Relaxed structures: C2/c CaAl4O7(11-1) on F-43m CdTe(110)

2 cells of CaAl4O7(11-1) on 4 of CdTe(110), with [112] along [1-1-2]; the film is strained by −1.8% and −4.7% in the plane and +2.8% along its normal. The learned potential PET-MAD placed the film on the substrate, for up to three pairs of terminations. DFT then relaxed up to 6 Å on each side of the interface, with the rest of the substrate held and the rest of the film rigid, and the same atoms of each slab alone.

The interface (64 Al, 16 Ca, 40 Cd, 112 O and 40 Te atoms), relaxed in r2SCAN+rVV10:
272
Lattice="4.6152 6.5269 0 -13.8457 6.5269 0 0 0 56" pbc="T T F"
Te -9.233 5.041 7.25
Te -4.618 5.041 7.25
Te -0.002 5.041 7.25
Te -9.233 11.568 7.25
Cd -6.927 3.733 8.056
Cd -2.311 3.733 8.056
Cd 2.304 3.733 8.056
Cd -6.927 10.26 8.056
Cd -9.232 6.459 9.67
Cd -4.616 6.459 9.67
Cd -0.001 6.459 9.67
Cd -9.232 12.986 9.67
Te -2.31 1.579 9.798
Te -11.541 8.105 9.798
Te -6.926 8.105 9.798
Te -2.31 8.105 9.798
Cd -6.923 3.263 12.061
Cd -2.308 3.264 12.061
Cd 2.308 3.264 12.061
Te -9.23 4.895 12.061
Te -4.615 4.895 12.061
Te 0 4.895 12.061
Cd -6.923 9.79 12.061
Te -9.23 11.422 12.061
Cd 0 0 14.368
Te -2.308 1.632 14.368
Cd -9.23 6.527 14.368
Cd -4.615 6.527 14.368
Cd 0 6.527 14.368
Te -11.538 8.159 14.368
Te -6.923 8.159 14.368
Te -2.308 8.159 14.368
Cd -6.923 3.264 16.676
Cd -2.308 3.264 16.676
Cd 2.308 3.264 16.676
Te -9.23 4.895 16.676
Te -4.615 4.895 16.676
Te 0 4.895 16.676
Cd -6.923 9.79 16.676
Te -9.23 11.422 16.676
Cd 0 0 18.983
Te -2.308 1.632 18.983
Cd -9.23 6.527 18.983
Cd -4.615 6.527 18.983
Cd 0 6.527 18.983
Te -11.538 8.159 18.983
Te -6.923 8.159 18.983
Te -2.308 8.159 18.983
Cd -6.923 3.263 21.291
Cd -2.308 3.264 21.291
Cd 2.308 3.263 21.291
Te -9.23 4.895 21.291
Te -4.615 4.895 21.291
Te 0 4.895 21.291
Cd -6.923 9.79 21.291
Te -9.23 11.422 21.291
Cd 0 0 23.599
Te -2.308 1.632 23.599
Cd -9.23 6.527 23.599
Cd -4.615 6.527 23.599
Cd 0 6.527 23.599
Te -11.538 8.159 23.599
Te -6.923 8.159 23.599
Te -2.308 8.159 23.599
Cd -6.873 3.385 25.798
Te -9.309 4.786 25.797
Cd 2.271 3.218 25.943
Cd -2.345 3.27 25.924
Te 0.003 4.917 25.928
Te -9.223 11.331 25.863
Te -4.578 4.971 25.953
Cd -6.943 9.589 26.074
Cd -9.256 6.99 27.437
Cd 0.053 0.54 27.455
Cd 0.025 7.08 27.71
Te -2.34 8.386 28.111
Te -11.526 8.295 28.326
Te -2.234 1.857 28.369
Cd -4.482 6.469 28.37
Te -6.883 8.061 28.419
O -3.756 5.848 30.337
O -10.162 9.14 30.895
Ca -2.345 4.211 31.037
Ca -8.879 7.368 31.057
Ca -9.676 11.306 31.129
Ca -2.756 8.172 31.162
O 0.583 2.1 31.322
O -0.633 6.902 31.253
O -7.517 10.348 31.32
O -6.625 5.615 31.381
O 2.818 7.004 31.498
O -4.145 10.302 31.515
Al -4.957 6.007 31.65
Al 1.113 7.421 31.702
O -3.673 2.62 31.837
Al -11.679 9.202 31.801
Al -5.825 10.793 31.78
O -10.473 5.998 31.935
O 2.135 4.416 32.057
O -4.73 7.682 32.065
Al -0.43 1.2 32.391
Al -7.446 4.51 32.437
Al -0.913 6.334 32.919
Al -7.861 9.649 32.919
O -6.35 3.112 32.999
O -1.346 4.664 33.035
O -4.271 5.036 32.959
O -13.242 6.33 33.05
O -8.168 7.954 33.078
Al -4.559 3.341 33.158
Al -11.457 6.641 33.245
O 0.756 6.684 33.326
O -11.326 8.351 33.302
O -6.172 9.953 33.362
Al 1.771 5.253 33.486
Al -5.162 8.53 33.482
O -0.961 2.009 33.84
O -7.854 5.267 33.934
O -2.084 7.135 33.886
O -9.022 10.378 33.943
Al -0.735 3.631 34.313
Al -7.621 6.906 34.348
O 2.938 5.92 34.54
Al -2.33 8.729 34.513
O -3.971 9.189 34.517
Al -9.262 11.981 34.522
O 0.901 4.188 34.615
O -5.949 7.39 34.608
O -4.118 2.846 34.783
O -10.992 6.038 34.832
Ca -3.276 5.456 35.05
Ca -10.128 8.725 35.138
Ca -2.327 1.34 35.57
Ca -9.265 4.604 35.593
O -1.592 3.89 35.842
O -8.474 7.185 35.859
Al 1.52 4.657 36.193
Al -5.402 7.921 36.193
O -1.795 9.003 36.187
O -8.717 12.266 36.187
Al -4.756 3.044 36.43
Al -11.679 6.307 36.43
O -3.789 7.299 36.392
O -10.712 10.563 36.392
O -4.653 4.722 36.726
O 1.124 6.254 36.656
O -11.575 7.985 36.726
O -5.798 9.517 36.656
Al -2.599 8.001 37.445
Al -9.522 11.264 37.445
Al -1.049 3.515 37.491
O 0.711 3.707 37.481
Al -7.972 6.779 37.491
O -6.212 6.971 37.481
O -1.282 1.802 37.739
O -4.088 2.14 37.746
O -8.205 5.066 37.739
O -11.01 5.404 37.746
Al -5.075 5.734 38.037
O -1.465 6.763 38.003
Al 0.297 6.954 37.994
Al -11.998 8.998 38.037
O -8.387 10.026 38.003
Al -6.626 10.217 37.994
O -1.875 4.215 38.83
O 3.901 5.746 38.76
O -8.798 7.479 38.83
O -3.022 9.009 38.76
Al -0.61 0.898 39.053
Al -7.533 4.162 39.053
O -3.889 6.432 39.096
O -10.812 9.695 39.096
O -5.881 4.731 39.296
Al -2.274 5.812 39.29
O -12.804 7.994 39.296
Al -9.197 9.076 39.29
O 0.781 6.52 39.619
O -6.142 9.784 39.619
Ca -3.113 2.607 39.828
Ca -10.036 5.87 39.828
Ca 2.46 5.074 40.389
Ca -4.462 8.337 40.389
O -1.434 1.158 40.595
O -8.357 4.422 40.595
Al -5.305 5.132 40.922
O -1.697 6.214 40.916
Al -12.227 8.395 40.922
O -8.62 9.477 40.916
O -3.691 4.51 41.121
O -10.614 7.774 41.121
Al -0.043 6.781 41.159
Al -6.966 10.045 41.159
O 1.222 3.465 41.385
O -5.701 6.728 41.385
O 0.06 8.459 41.455
O -6.862 11.723 41.455
Al -0.951 0.726 42.22
Al -7.874 3.989 42.22
O -6.114 4.181 42.21
Al -2.501 5.212 42.174
O -13.037 7.445 42.21
Al -9.424 8.475 42.174
O 3.431 5.54 42.468
O 0.626 5.878 42.475
O -3.492 8.803 42.468
O -6.297 9.142 42.475
O -1.367 3.974 42.732
Al 0.394 4.165 42.723
O -8.29 7.237 42.732
Al -6.528 7.428 42.723
Al -4.977 2.945 42.766
Al -11.9 6.209 42.766
O -2.924 6.22 43.489
O -9.847 9.484 43.489
O -1.7 1.437 43.595
O -8.623 4.701 43.595
O -3.772 3.652 43.812
O -10.695 6.915 43.812
Al -2.8 7.905 43.779
Al -9.723 11.168 43.779
O -1.131 8.428 44.003
O -8.054 11.691 44.003
Al -2.176 2.999 44.143
Al -9.099 6.262 44.143
O 0.884 3.811 44.343
O -6.039 7.074 44.343
Ca 1.618 6.338 44.491
Ca -5.305 9.601 44.491
Ca -4.407 5.576 44.994
Ca -11.329 8.839 44.994
O 3.337 4.975 45.335
O -3.586 8.238 45.335
Al -0.5 8.813 45.608
Al -7.423 12.076 45.608
O -3.449 1.789 45.708
O -10.371 5.053 45.708
O -1.514 3.353 45.81
O -8.437 6.617 45.81
Al 0.093 4.091 45.892
Al -6.83 7.354 45.892
O -5.575 3.894 46.019
O -12.498 7.158 46.019
O 0.209 5.76 46.193
O -6.714 9.023 46.193
O -3.178 5.897 46.838
O -10.101 9.161 46.838
Al -3.035 7.619 46.888
O -1.287 7.935 46.924
Al -9.958 10.882 46.888
O -8.21 11.199 46.924
O 1.008 3.172 47.035
O -5.915 6.436 47.035
Al 0.525 1.58 47.108
Al -2.525 2.306 47.109
Al -6.398 4.844 47.108
Al -9.448 5.57 47.109
Al -0.27 6.648 47.614
Al -7.193 9.912 47.614
O -1.053 1.265 47.691
O -7.976 4.529 47.691
Al -2.489 4.997 48.104
Al -9.412 8.261 48.104
O -3.064 3.441 48.264
O -9.987 6.705 48.264
O 1.184 7.357 48.278
O -5.739 10.62 48.278
O 3.233 4.978 48.366
Al 2.621 6.501 48.395
O -3.69 8.242 48.366
Al -4.302 9.764 48.395
O -1.105 5.683 48.76
O -8.028 8.946 48.76

The strained slab of C2/c CaAl4O7(11-1) alone (64 Al, 16 Ca and 112 O atoms), relaxed in r2SCAN+rVV10:
192
Lattice="4.6152 6.5269 0 -13.8457 6.5269 0 0 0 32" pbc="T T F"
O -3.403 5.915 6.958
O -10.326 9.178 6.958
Ca -2.141 4.202 7.385
Ca -9.064 7.466 7.385
Ca -2.768 8.032 7.408
Ca -9.691 11.296 7.408
O 0.463 2.236 7.619
O -6.46 5.5 7.619
O -0.592 6.991 7.595
O -7.515 10.254 7.596
O 2.797 7.064 7.751
O -4.126 10.328 7.751
Al -4.826 5.986 8.001
Al -11.749 9.25 8.001
Al 1.115 7.496 8.053
Al -5.808 10.759 8.052
O -3.622 2.702 8.173
O -10.545 5.966 8.173
O 2.15 4.444 8.356
O -4.773 7.708 8.356
Al -0.468 1.234 8.677
Al -7.39 4.498 8.677
Al -0.903 6.386 9.242
Al -7.826 9.649 9.242
O -6.341 3.099 9.314
O -13.264 6.363 9.314
O -1.287 4.705 9.375
O -8.21 7.969 9.375
Al -4.556 3.379 9.499
O -4.348 5.084 9.451
Al -11.479 6.643 9.499
O -11.271 8.348 9.451
O 0.776 6.711 9.66
O -6.147 9.975 9.66
Al 1.768 5.263 9.792
Al -5.155 8.527 9.792
O -0.966 2.018 10.148
O -7.888 5.282 10.148
O -2.086 7.14 10.22
O -9.009 10.403 10.22
Al -0.715 3.636 10.63
Al -7.638 6.9 10.63
O 2.946 5.928 10.837
Al -2.331 8.741 10.813
O -3.977 9.191 10.836
Al -9.254 12.004 10.813
O 0.936 4.16 10.915
O -5.986 7.423 10.915
O -4.101 2.813 11.102
O -11.024 6.077 11.102
Ca -3.238 5.466 11.392
Ca -10.161 8.729 11.392
Ca -2.34 1.348 11.87
Ca -9.262 4.612 11.87
O -1.573 3.897 12.148
O -8.495 7.16 12.148
Al 1.522 4.662 12.493
Al -5.4 7.926 12.493
O -1.792 9.007 12.487
O -8.715 12.271 12.487
Al -4.754 3.048 12.731
Al -11.677 6.312 12.731
O -3.787 7.304 12.692
O -10.71 10.568 12.692
O -4.65 4.726 13.026
O 1.127 6.258 12.957
O -11.573 7.99 13.026
O -5.796 9.522 12.957
Al -2.597 8.005 13.746
Al -9.52 11.269 13.746
Al -1.047 3.52 13.791
O 0.713 3.712 13.781
Al -7.97 6.783 13.791
O -6.21 6.975 13.781
O -1.28 1.807 14.039
O -4.085 2.145 14.047
O -8.203 5.07 14.039
O -11.008 5.408 14.047
Al -5.073 5.739 14.337
O -1.462 6.767 14.303
Al 0.299 6.959 14.294
Al -11.996 9.003 14.337
O -8.385 10.031 14.303
Al -6.624 10.222 14.294
O -1.873 4.22 15.131
O 3.903 5.75 15.06
O -8.796 7.484 15.131
O -3.02 9.014 15.06
Al -0.608 0.903 15.353
Al -7.531 4.166 15.353
O -3.886 6.436 15.396
O -10.809 9.7 15.396
O -5.879 4.736 15.597
Al -2.272 5.817 15.59
O -12.802 7.999 15.597
Al -9.194 9.081 15.59
O 0.783 6.525 15.919
O -6.14 9.789 15.919
Ca -3.111 2.611 16.128
Ca -10.034 5.875 16.128
Ca 2.462 5.079 16.69
Ca -4.46 8.342 16.69
O -1.432 1.163 16.895
O -8.355 4.426 16.895
Al -5.302 5.136 17.222
O -1.695 6.218 17.216
Al -12.225 8.4 17.222
O -8.617 9.482 17.216
O -3.689 4.515 17.421
O -10.612 7.778 17.421
Al -0.041 6.786 17.46
Al -6.964 10.05 17.46
O 1.224 3.469 17.686
O -5.698 6.733 17.686
O 0.063 8.464 17.755
O -6.86 11.727 17.755
Al -0.949 0.731 18.52
Al -7.872 3.994 18.52
O -6.112 4.186 18.51
Al -2.499 5.216 18.475
O -13.034 7.45 18.51
Al -9.422 8.48 18.475
O 3.433 5.545 18.768
O 0.628 5.883 18.776
O -3.49 8.808 18.768
O -6.295 9.146 18.776
O -1.365 3.978 19.032
Al 0.397 4.169 19.023
O -8.287 7.242 19.032
Al -6.526 7.433 19.023
Al -4.975 2.95 19.066
Al -11.898 6.213 19.066
O -2.922 6.225 19.789
O -9.845 9.488 19.789
O -1.698 1.442 19.895
O -8.621 4.705 19.895
O -3.77 3.657 20.112
O -10.692 6.92 20.112
Al -2.797 7.909 20.079
Al -9.72 11.173 20.079
O -1.129 8.432 20.303
O -8.052 11.696 20.303
Al -2.174 3.004 20.443
Al -9.097 6.267 20.443
O 0.886 3.816 20.643
O -6.037 7.079 20.643
Ca 1.62 6.343 20.791
Ca -5.303 9.606 20.791
Ca -4.404 5.58 21.294
Ca -11.327 8.844 21.294
O 3.339 4.979 21.636
O -3.584 8.243 21.636
Al -0.498 8.817 21.908
Al -7.421 12.081 21.908
O -3.446 1.794 22.008
O -10.369 5.057 22.008
O -1.512 3.358 22.11
O -8.435 6.621 22.11
Al 0.095 4.096 22.192
Al -6.828 7.359 22.192
O -5.573 3.899 22.319
O -12.495 7.162 22.319
O 0.211 5.764 22.493
O -6.712 9.028 22.493
O -3.176 5.902 23.139
O -10.099 9.165 23.139
Al -3.033 7.623 23.188
O -1.285 7.94 23.224
Al -9.955 10.887 23.188
O -8.208 11.203 23.224
O 1.01 3.177 23.335
O -5.912 6.44 23.335
Al 0.527 1.585 23.409
Al -2.523 2.311 23.41
Al -6.396 4.848 23.409
Al -9.446 5.574 23.41
Al -0.268 6.653 23.914
Al -7.191 9.916 23.914
O -1.051 1.27 23.992
O -7.973 4.533 23.992
Al -2.487 5.002 24.404
Al -9.41 8.266 24.404
O -3.062 3.446 24.564
O -9.985 6.71 24.564
O 1.186 7.362 24.578
O -5.736 10.625 24.578
O 3.235 4.983 24.666
Al 2.623 6.505 24.696
O -3.688 8.246 24.666
Al -4.3 9.769 24.696
O -1.103 5.687 25.06
O -8.026 8.951 25.06
